Relaxed crystal structures

MgTi4(PO4)6 (R-3), relaxed in HSE06:
{"group": "R-3", "cell": {"a": 8.558, "c": 20.632}, "sites": [["Mg", "3a", 0, 0, 0], ["Ti", "6c", 0, 0, 0.1464], ["Ti", "6c", 0, 0, 0.3677], ["P", "18f", 0.0079, 0.2921, 0.7463], ["O", "18f", 0.0104, 0.191, 0.808], ["O", "18f", 0.0124, 0.1913, 0.6871], ["O", "18f", 0.0235, 0.197, 0.4177], ["O", "18f", 0.0269, 0.8429, 0.9231]]}

CsMgPO4 (Pnma), relaxed in HSE06:
{"group": "Pnma", "cell": {"a": 8.99, "b": 5.552, "c": 9.801}, "sites": [["Cs", "4c", 0.5024, 0.25, 0.6955], ["Mg", "4c", 0.325, 0.25, 0.0857], ["P", "4c", 0.2066, 0.25, 0.4189], ["O", "4c", 0.2711, 0.25, 0.2746], ["O", "8d", 0.2625, 0.0252, 0.4954], ["O", "4c", 0.037, 0.25, 0.4128]]}

LiMgPO4 (R3), relaxed in HSE06:
{"group": "R3", "cell": {"a": 13.695, "c": 9.159}, "sites": [["P", "9b", 0.197, 0.9882, 0.75], ["P", "9b", 0.8022, 0.0132, 0.248], ["Li", "9b", 0.1916, 0.9768, 0.4183], ["Mg", "9b", 0.1943, 0.9857, 0.0854], ["Mg", "9b", 0.8045, 0.0182, 0.5823], ["Li", "9b", 0.8082, 0.0114, 0.915], ["O", "9b", 0.2153, 0.1085, 0.7477], ["O", "9b", 0.3129, 0.9963, 0.7476], ["O", "9b", 0.1337, 0.93, 0.891], ["O", "9b", 0.1281, 0.9227, 0.6149], ["O", "9b", 0.7803, 0.8911, 0.2488], ["O", "9b", 0.6873, 0.0075, 0.2467], ["O", "9b", 0.8697, 0.0719, 0.1101], ["O", "9b", 0.8684, 0.0754, 0.3864]]}

LiMgPO4 (R3), relaxed in r2SCAN:
{"group": "R3", "cell": {"a": 13.66, "c": 9.144}, "sites": [["P", "9b", 0.1972, 0.9878, 0.75], ["P", "9b", 0.8024, 0.015, 0.2482], ["Li", "9b", 0.1913, 0.9766, 0.4187], ["Mg", "9b", 0.1933, 0.9835, 0.0861], ["Mg", "9b", 0.8037, 0.0184, 0.5825], ["Li", "9b", 0.8102, 0.0128, 0.9151], ["O", "9b", 0.2153, 0.1085, 0.7478], ["O", "9b", 0.3139, 0.9966, 0.7478], ["O", "9b", 0.1332, 0.929, 0.8912], ["O", "9b", 0.1283, 0.922, 0.6142], ["O", "9b", 0.7798, 0.8921, 0.2505], ["O", "9b", 0.6872, 0.0096, 0.2457], ["O", "9b", 0.8709, 0.0732, 0.1099], ["O", "9b", 0.8687, 0.0779, 0.3871]]}

Li10Mg(PO4)4 (Pm), relaxed in HSE06:
{"group": "Pm", "cell": {"a": 4.883, "b": 6.154, "c": 10.442, "beta": 90.15}, "sites": [["Mg", "1b", 0.9864, 0.5, 0.4214], ["Li", "1b", 0.9936, 0.5, 0.9195], ["Li", "1a", 0.4913, 0, 0.0798], ["Li", "2c", 0.9973, 0.245, 0.1577], ["Li", "2c", 0.9944, 0.2323, 0.6658], ["Li", "2c", 0.4961, 0.2448, 0.3349], ["Li", "2c", 0.4904, 0.2452, 0.8334], ["P", "1a", 0.0124, 0, 0.4093], ["P", "1a", -0.0014, 0, 0.9145], ["P", "1b", 0.5016, 0.5, 0.0869], ["P", "1b", 0.4875, 0.5, 0.5941], ["O", "2c", 0.8908, 0.2103, 0.3432], ["O", "2c", 0.8935, 0.2058, 0.8461], ["O", "2c", 0.3948, 0.2954, 0.1568], ["O", "2c", 0.3847, 0.2974, 0.6602], ["O", "1a", 0.8962, 0, 0.0548], ["O", "1a", 0.9388, 0, 0.5488], ["O", "1b", 0.3904, 0.5, 0.4486], ["O", "1b", 0.4032, 0.5, 0.9471], ["O", "1b", 0.8182, 0.5, 0.093], ["O", "1b", 0.8079, 0.5, 0.5883], ["O", "1a", 0.3154, 0, 0.3802], ["O", "1a", 0.3138, 0, 0.914]]}

MgBe2(PO4)2 (R3), relaxed in HSE06:
{"group": "R3", "cell": {"a": 13.018, "c": 8.6}, "sites": [["P", "9b", 0.1938, 0.9744, 0.75], ["P", "9b", 0.8021, -0.0037, 0.2531], ["Be", "9b", 0.2022, 0.9968, 0.0939], ["Be", "9b", 0.8143, 0.0259, 0.5755], ["Mg", "9b", 0.8066, 0.0193, 0.9053], ["O", "9b", 0.212, 0.1001, 0.7186], ["O", "9b", 0.3104, 0.9776, 0.7499], ["O", "9b", 0.1348, 0.9429, 0.9161], ["O", "9b", 0.1055, 0.88, 0.6404], ["O", "9b", 0.7844, 0.8752, 0.2228], ["O", "9b", 0.676, -0.0152, 0.2496], ["O", "9b", 0.873, 0.0788, 0.1145], ["O", "9b", 0.8619, 0.0512, 0.4051]]}
